Relaxed crystal structures

Ac2Ir2I (P63/mmc), relaxed in r2SCAN+rVV10:
{"group": "P6_3/mmc", "cell": {"a": 4.4, "c": 18.363}, "sites": [["Ac", "4e", 0, 0, 0.1059], ["Ir", "4f", "1/3", "2/3", 0.5], ["I", "2c", "1/3", "2/3", 0.25]]}

Sr2Si2I (P63/mmc), relaxed in r2SCAN+rVV10:
{"group": "P6_3/mmc", "cell": {"a": 4.236, "c": 18.175}, "sites": [["Sr", "4e", 0, 0, 0.1173], ["Si", "4f", "1/3", "2/3", 0.5113], ["I", "2c", "1/3", "2/3", 0.25]]}

Y2Al2I (P63/mmc), relaxed in r2SCAN+rVV10:
{"group": "P6_3/mmc", "cell": {"a": 4.266, "c": 16.328}, "sites": [["Y", "4e", 0, 0, 0.1175], ["Al", "4f", "1/3", "2/3", 0.5088], ["I", "2c", "1/3", "2/3", 0.25]]}

La2Al2Br (P63/mmc), relaxed in PBEsol:
{"group": "P6_3/mmc", "cell": {"a": 4.317, "c": 16.638}, "sites": [["La", "4e", 0, 0, 0.1261], ["Al", "4f", "1/3", "2/3", 0.5074], ["Br", "2c", "1/3", "2/3", 0.25]]}

KSn2As2 (P63/mmc), relaxed in r2SCAN+rVV10:
{"group": "P6_3/mmc", "cell": {"a": 4.053, "c": 19.691}, "sites": [["As", "4e", 0, 0, 0.1294], ["Sn", "4f", "1/3", "2/3", 0.5619], ["K", "2c", "1/3", "2/3", 0.25]]}

KPt2Te2 (P63/mmc), relaxed in r2SCAN:
{"group": "P6_3/mmc", "cell": {"a": 4.084, "c": 18.032}, "sites": [["Te", "4e", 0, 0, 0.1057], ["Pt", "4f", "1/3", "2/3", 0.5398], ["K", "2c", "1/3", "2/3", 0.25]]}

CsPt2Bi2 (P63/mmc), relaxed in r2SCAN:
{"group": "P6_3/mmc", "cell": {"a": 4.321, "c": 18.507}, "sites": [["Bi", "4e", 0, 0, 0.093], ["Pt", "4f", "1/3", "2/3", 0.5329], ["Cs", "2c", "1/3", "2/3", 0.25]]}

La2Ni2I (P63/mmc), relaxed in PBEsol:
{"group": "P6_3/mmc", "cell": {"a": 4.064, "c": 17.399}, "sites": [["La", "4e", 0, 0, 0.1053], ["Ni", "4f", "1/3", "2/3", 0.4996], ["I", "2c", "1/3", "2/3", 0.25]]}

Th2Be2I (P63/mmc), relaxed in r2SCAN:
{"group": "P6_3/mmc", "cell": {"a": 3.937, "c": 17.796}, "sites": [["Th", "4e", 0, 0, 0.1058], ["Be", "4f", "1/3", "2/3", 0.4961], ["I", "2c", "1/3", "2/3", 0.25]]}

Ac2Al2I (P63/mmc), relaxed in r2SCAN+rVV10:
{"group": "P6_3/mmc", "cell": {"a": 4.455, "c": 18.708}, "sites": [["Ac", "4e", 0, 0, 0.1182], ["Al", "4f", "1/3", "2/3", 0.5049], ["I", "2c", "1/3", "2/3", 0.25]]}

Ac2Al2I (R-3m), relaxed in r2SCAN+rVV10:
{"group": "R-3m", "cell": {"a": 4.462, "c": 27.886}, "sites": [["Ac", "6c", 0, 0, 0.0792], ["Al", "6c", 0, 0, 0.3302], ["I", "3b", 0, 0, 0.5]]}

Ac2Al2I (P-3m1), relaxed in r2SCAN+rVV10:
{"group": "P-3m1", "cell": {"a": 4.464, "c": 20.459}, "sites": [["Ac", "2d", "1/3", "2/3", 0.0835], ["Ac", "2d", "1/3", "2/3", 0.3094], ["Al", "2c", 0, 0, 0.2038], ["Al", "2d", "2/3", "1/3", 0.1906], ["I", "2d", "2/3", "1/3", 0.4174]]}
